Relaxed surfaces of Mg2HgSe3 (Cmc21)

Miller indices refer to the conventional cell with roughly a = 12.8 Å, b = 7.4 Å, c = 6.9 Å. A slab's termination, or an adsorbate's site, needn't be the most stable one. Unless it was free, the lattice is the bulk crystal's, which may come from another functional.

A (110) slab (4 Hg, 8 Mg and 12 Se atoms), relaxed in r2SCAN:
24
Lattice="6.9561 0 0 0 7.3735 0 0 0 24.9904" pbc="T T F"
Se 0.919 6.988 7.04
Se 4.225 4.161 7.081
Hg 6.614 4.849 7.656
Mg 3.242 6.372 7.713
Mg 0.087 0.699 9.198
Se 4.445 0.612 9.259
Mg 3.531 3.028 9.258
Se 0.944 3.113 9.349
Se 0.868 6.741 11.302
Se 4.449 4.193 11.389
Mg 0.078 4.279 11.463
Hg 3.565 6.733 11.505
Hg 0.087 0.641 13.485
Mg 3.557 3.094 13.527
Se 0.971 3.18 13.601
Se 4.346 0.633 13.688
Se 4.422 4.261 15.641
Mg 0.053 4.345 15.732
Se 0.967 6.761 15.731
Mg 3.565 6.675 15.793
Mg 6.72 1.001 17.277
Hg 3.136 2.524 17.334
Se 0.747 3.212 17.91
Se 4.397 0.386 17.951

A (100) slab (4 Hg, 8 Mg and 12 Se atoms), relaxed in r2SCAN with the first 8 atoms held:
24
Lattice="6.9561 0 0 0 7.3807 0 0 0 24.9379" pbc="T T F"
Se 4.383 1.177 11.346
Se 0.905 6.203 11.346
Mg 0.002 1.23 11.394
Mg 3.48 6.151 11.394
Se 0.786 2.402 13.544
Hg 3.467 2.419 13.544
Se 4.264 4.979 13.544
Hg 6.945 4.961 13.544
Se 4.211 1.482 7.036
Se 0.733 5.898 7.036
Hg 6.586 0.742 7.648
Hg 3.107 6.639 7.648
Se 0.892 2.461 9.33
Mg 3.487 2.498 9.291
Mg 0.009 4.883 9.291
Se 4.37 4.92 9.33
Mg 0.051 1.235 15.749
Se 4.406 1.194 15.74
Mg 3.529 6.146 15.749
Se 0.928 6.187 15.74
Mg 3.232 2.83 17.295
Mg 6.71 4.55 17.295
Se 0.85 2.391 17.857
Se 4.328 4.99 17.857

A (010) slab (6 Hg, 12 Mg and 18 Se atoms), relaxed in r2SCAN:
36
Lattice="6.9561 0 0 0 12.7671 0 0 0 23.036" pbc="T T F"
Se 4.35 2.283 6.941
Se 4.35 10.484 6.941
Se 4.154 6.384 7.048
Mg 6.653 2.131 7.833
Mg 6.653 10.636 7.833
Hg 6.516 6.384 7.906
Hg 3.74 0 8.01
Se 0.92 0 8.402
Mg 3.554 4.263 8.35
Mg 3.554 8.504 8.35
Se 0.948 4.216 8.577
Se 0.948 8.551 8.577
Se 4.345 0 10.794
Se 4.481 4.199 10.789
Se 4.481 8.568 10.789
Hg 0.052 0 11.001
Mg 0.108 4.267 11.034
Mg 0.108 8.5 11.034
Mg 3.586 2.116 12.002
Hg 3.53 6.384 12.036
Mg 3.586 10.651 12.002
Se 1.003 2.184 12.247
Se 0.867 6.384 12.242
Se 1.003 10.583 12.247
Se 4.426 2.167 14.459
Se 4.426 10.6 14.459
Se 4.398 6.384 14.634
Mg 0.076 2.12 14.686
Mg 0.076 10.647 14.686
Hg 0.262 6.384 15.026
Hg 3.038 0 15.13
Mg 3.175 4.253 15.203
Mg 3.175 8.515 15.203
Se 0.676 0 15.988
Se 0.872 4.1 16.095
Se 0.872 8.667 16.095

A (310) slab (6 Hg, 12 Mg and 18 Se atoms), relaxed in r2SCAN:
36
Lattice="6.9561 0 0 0 12.7796 0 0 0 22.9898" pbc="T T F"
Se 0.711 5.226 6.903
Se 0.863 9.705 6.931
Se 0.85 1.082 7.08
Mg 3.183 1.055 7.835
Hg 3.059 5.33 7.821
Mg 3.167 9.581 7.811
Hg 0.204 7.493 8.131
Mg 0.087 3.161 8.315
Mg 0.089 11.751 8.262
Se 4.429 11.701 8.4
Se 4.435 3.145 8.534
Se 4.381 7.483 8.535
Se 1.002 3.29 10.763
Se 0.993 7.458 10.823
Se 0.881 11.648 10.76
Mg 3.588 3.244 10.981
Mg 3.569 7.412 10.998
Hg 3.571 11.68 11.023
Hg 0.093 1.1 11.967
Mg 0.091 5.367 11.991
Mg 0.11 9.536 12.009
Se 4.359 1.131 12.23
Se 4.471 5.322 12.167
Se 4.48 9.489 12.226
Se 0.903 5.297 14.455
Se 0.957 9.634 14.456
Se 0.951 1.079 14.589
Mg 3.567 1.028 14.728
Mg 3.565 9.619 14.675
Hg 3.683 5.287 14.859
Mg 6.645 3.198 15.179
Hg 6.537 7.449 15.168
Mg 6.661 11.725 15.155
Se 4.328 11.697 15.91
Se 4.341 3.075 16.059
Se 4.189 7.553 16.087

A (100) slab (8 Hg, 16 Mg and 24 Se atoms), relaxed in r2SCAN:
48
Lattice="6.9561 0 0 0 14.7613 0 0 0 27.0871" pbc="T T F"
Se 4.243 1.516 7.067
Se 0.765 13.246 7.067
Hg 6.57 0.674 7.654
Hg 3.092 14.087 7.654
Se 4.365 5.012 9.192
Se 0.887 9.75 9.192
Se 0.952 2.431 9.323
Mg 3.563 2.62 9.311
Mg 0.085 12.141 9.311
Se 4.43 12.33 9.323
Mg 6.721 4.615 9.784
Mg 3.243 10.146 9.784
Se 4.478 1.229 11.326
Mg 3.558 6.104 11.313
Se 0.965 6.208 11.336
Se 4.443 8.553 11.336
Mg 0.08 8.657 11.313
Se 1 13.532 11.326
Mg 0.115 1.184 11.426
Mg 3.593 13.577 11.426
Se 0.887 2.416 13.544
Hg 3.588 2.458 13.544
Hg 0.056 4.999 13.544
Se 4.328 5.03 13.544
Se 0.85 9.731 13.544
Hg 3.534 9.762 13.544
Hg 0.11 12.303 13.544
Se 4.365 12.346 13.544
Mg 0.115 1.184 15.661
Mg 3.593 13.577 15.661
Se 4.478 1.229 15.761
Mg 3.558 6.104 15.774
Se 0.965 6.208 15.751
Se 4.443 8.553 15.751
Mg 0.08 8.657 15.774
Se 1 13.532 15.761
Mg 6.721 4.615 17.303
Mg 3.243 10.146 17.303
Se 0.952 2.431 17.764
Mg 3.563 2.62 17.776
Mg 0.085 12.141 17.776
Se 4.43 12.33 17.764
Se 4.365 5.012 17.895
Se 0.887 9.75 17.895
Hg 6.57 0.674 19.434
Hg 3.092 14.087 19.434
Se 4.243 1.516 20.02
Se 0.765 13.246 20.02
